Relaxed crystal structures

Ca3Ni2Ge2Se3 (I4/mmm), relaxed in r2SCAN+rVV10:
{"group": "I4/mmm", "cell": {"a": 4.047, "c": 26.103}, "sites": [["Ca", "2a", 0, 0, 0], ["Ca", "4e", 0, 0, 0.3635], ["Ni", "4d", 0, 0.5, 0.25], ["Ge", "4e", 0, 0, 0.2072], ["Se", "4e", 0, 0, 0.1113], ["Se", "2b", 0, 0, 0.5]]}

Na2Ni3Ge5 (Ibam), relaxed in r2SCAN+rVV10:
{"group": "Ibam", "cell": {"a": 9.53, "b": 12.066, "c": 5.518}, "sites": [["Na", "8j", 0.2716, 0.3488, 0], ["Ni", "8j", 0.0874, 0.1425, 0], ["Ni", "4b", 0.5, 0, 0.25], ["Ge", "4a", 0, 0, 0.25], ["Ge", "8g", 0, 0.2889, 0.25], ["Ge", "8j", 0.3243, 0.0859, 0]]}

Ba3Ni2Ge2S3 (I4/mmm), relaxed in r2SCAN+rVV10:
{"group": "I4/mmm", "cell": {"a": 4.42, "c": 24.766}, "sites": [["Ba", "2a", 0, 0, 0], ["Ba", "4e", 0, 0, 0.3664], ["Ge", "4d", 0, 0.5, 0.25], ["Ni", "4e", 0, 0, 0.2118], ["S", "4e", 0, 0, 0.1238], ["S", "2b", 0, 0, 0.5]]}

TiGeSe3 (Fddd), relaxed in r2SCAN+rVV10:
{"group": "Fddd", "origin": 2, "cell": {"a": 7.676, "b": 10.677, "c": 22.561}, "sites": [["Ti", "16g", 0.125, 0.125, 0.7081], ["Ge", "16g", 0.125, 0.125, 0.8618], ["Se", "16e", 0.8561, 0.125, 0.125], ["Se", "32h", 0.6301, 0.3682, 0.0363]]}

ScGe2VSe6 (Fdd2), relaxed in r2SCAN+rVV10:
{"group": "Fdd2", "cell": {"a": 8.212, "b": 10.073, "c": 23.27}, "sites": [["Sc", "8a", 0, 0, 0.5831], ["V", "8a", 0, 0, 0.414], ["Ge", "8a", 0, 0, 0.7241], ["Ge", "8a", 0, 0, 0.2708], ["Se", "16b", 0.2203, -0.003, 0.4948], ["Se", "16b", 0.2362, -0.0073, 0.663], ["Se", "16b", 0.2247, 0.0177, 0.3389]]}

ScHf2Ge4VSe12 (C2), relaxed in r2SCAN+rVV10:
{"group": "C2", "cell": {"a": 8.133, "b": 23.338, "c": 6.55, "beta": 127.69}, "sites": [["Hf", "2a", 0, 0.583, 0], ["Hf", "2b", 0, 0.3372, 0.5], ["V", "2a", 0, 0.4151, 0], ["Sc", "2b", 0, 0.1651, 0.5], ["Ge", "2a", 0, 0.7308, 0], ["Ge", "2a", 0, 0.2701, 0], ["Ge", "2b", 0, 0.4825, 0.5], ["Ge", "2b", 0, 0.0143, 0.5], ["Se", "4c", 0.223, 0.4953, 0.0015], ["Se", "4c", 0.2304, 0.251, 0.4976], ["Se", "4c", 0.2205, 0.6615, 0.9745], ["Se", "4c", 0.7384, 0.9136, 0.5065], ["Se", "4c", 0.2386, 0.3394, 0.0183], ["Se", "4c", 0.7256, 0.5841, 0.483]]}

Sc2CrZrGe4Se12 (C2), relaxed in r2SCAN+rVV10:
{"group": "C2", "cell": {"a": 8.283, "b": 23.613, "c": 6.473, "beta": 128.45}, "sites": [["Sc", "2a", 0, 0.5825, 0], ["Sc", "2b", 0, 0.3319, 0.5], ["Cr", "2a", 0, 0.4158, 0], ["Zr", "2b", 0, 0.1604, 0.5], ["Ge", "2a", 0, 0.7306, 0], ["Ge", "2a", 0, 0.2751, 0], ["Ge", "2b", 0, 0.4727, 0.5], ["Ge", "2b", 0, 0.0138, 0.5], ["Se", "4c", 0.2128, 0.4946, 0.987], ["Se", "4c", 0.2204, 0.2467, 0.4821], ["Se", "4c", 0.2142, 0.6622, 0.9699], ["Se", "4c", 0.7359, 0.9117, 0.5044], ["Se", "4c", 0.2384, 0.3403, 0.0305], ["Se", "4c", 0.7106, 0.5827, 0.4632]]}

YGe2VTe6 (Fdd2), relaxed in r2SCAN:
{"group": "Fdd2", "cell": {"a": 9.456, "b": 10.738, "c": 25.919}, "sites": [["Y", "8a", 0, 0, 0.5831], ["V", "8a", 0, 0, 0.4125], ["Ge", "8a", 0, 0, 0.7204], ["Ge", "8a", 0, 0, 0.2751], ["Te", "16b", 0.2122, -0.0007, 0.4913], ["Te", "16b", 0.2321, -0.0121, 0.6647], ["Te", "16b", 0.2136, 0.0347, 0.3398]]}

ScGe2VSe6 (F222), relaxed in r2SCAN+rVV10:
{"group": "F222", "cell": {"a": 8.148, "b": 10.082, "c": 23.292}, "sites": [["V", "8g", 0, 0, 0.5843], ["Sc", "8h", 0.25, 0.25, 0.8363], ["Ge", "8g", 0, 0, 0.7239], ["Ge", "8h", 0.25, 0.25, 0.9813], ["Se", "8e", 0.708, 0, 0], ["Se", "8j", 0.9821, 0.25, 0.25], ["Se", "16k", 0.2291, -0.0173, 0.6581], ["Se", "16k", 0.4862, 0.2553, 0.9163]]}

ScHf2Ge4VSe12 (C2), relaxed in r2SCAN+rVV10:
{"group": "C2", "cell": {"a": 8.02, "b": 23.305, "c": 6.619, "beta": 127.78}, "sites": [["Sc", "2a", 0, 0.5826, 0], ["Hf", "2b", 0, 0.3335, 0.5], ["Hf", "2a", 0, 0.4149, 0], ["V", "2b", 0, 0.1665, 0.5], ["Ge", "2a", 0, 0.7273, 0], ["Ge", "2a", 0, 0.2593, 0], ["Ge", "2b", 0, 0.4869, 0.5], ["Ge", "2b", 0, 0.0239, 0.5], ["Se", "4c", 0.2421, 0.4971, 0.0138], ["Se", "4c", 0.2304, 0.2473, 0.5077], ["Se", "4c", 0.2445, 0.6632, 1.0066], ["Se", "4c", 0.7429, 0.913, 0.5122], ["Se", "4c", 0.241, 0.334, 0.0116], ["Se", "4c", 0.7241, 0.5905, 0.4828]]}

ScHf2Ge4VSe12 (P312), relaxed in r2SCAN+rVV10:
{"group": "P312", "cell": {"a": 6.571, "c": 13.297}, "sites": [["Sc", "1a", 0, 0, 0], ["Hf", "1d", "1/3", "2/3", 0.5], ["Hf", "1f", "2/3", "1/3", 0.5], ["Ge", "2g", 0, 0, 0.3113], ["Ge", "2h", "1/3", "2/3", 0.0886], ["V", "1e", "2/3", "1/3", 0], ["Se", "6l", 0.0002, 0.3572, 0.6193], ["Se", "6l", 0.3463, 0.0268, 0.125]]}

ScHf2Ge4VSe12 (Pm), relaxed in r2SCAN+rVV10:
{"group": "Pm", "cell": {"a": 9.521, "b": 3.729, "c": 14.102, "beta": 89.99}, "sites": [["Hf", "1a", 0.152, 0, 0.047], ["Hf", "1b", 0.8416, 0.5, 0.9468], ["Sc", "1b", 0.3374, 0.5, 0.5279], ["V", "1a", 0.6426, 0, 0.4589], ["Ge", "1a", 0.0525, 0, 0.6195], ["Ge", "1b", 0.9283, 0.5, 0.365], ["Ge", "1b", 0.4362, 0.5, 0.1545], ["Ge", "1a", 0.5595, 0, 0.8399], ["Se", "1a", 0.0157, 0, 0.882], ["Se", "1b", 0.9768, 0.5, 0.113], ["Se", "1b", 0.5086, 0.5, 0.3784], ["Se", "1a", 0.508, 0, 0.6028], ["Se", "1a", 0.1642, 0, 0.4584], ["Se", "1b", 0.8054, 0.5, 0.52], ["Se", "1b", 0.3272, 0.5, 0.9845], ["Se", "1a", 0.6645, 0, 0.0087], ["Se", "1a", 0.2773, 0, 0.2147], ["Se", "1b", 0.7183, 0.5, 0.7784], ["Se", "1b", 0.1972, 0.5, 0.6916], ["Se", "1a", 0.7807, 0, 0.3007]]}

ScHf2Ge4VSe12 (P3), relaxed in r2SCAN+rVV10:
{"group": "P3", "cell": {"a": 6.589, "c": 12.937}, "sites": [["Sc", "1a", 0, 0, -0.0037], ["V", "1c", "2/3", "1/3", -0.0012], ["Hf", "1b", "1/3", "2/3", 0.5066], ["Hf", "1c", "2/3", "1/3", 0.5061], ["Ge", "1a", 0, 0, 0.3329], ["Ge", "1a", 0, 0, 0.5373], ["Ge", "1b", "1/3", "2/3", 0.0904], ["Ge", "1b", "1/3", "2/3", 0.9089], ["Se", "3d", -0.0001, 0.3335, 0.6271], ["Se", "3d", 0.6164, -0.0002, 0.3787], ["Se", "3d", 0.3441, 0.0263, 0.1265], ["Se", "3d", 0.9733, 0.6523, 0.8709]]}
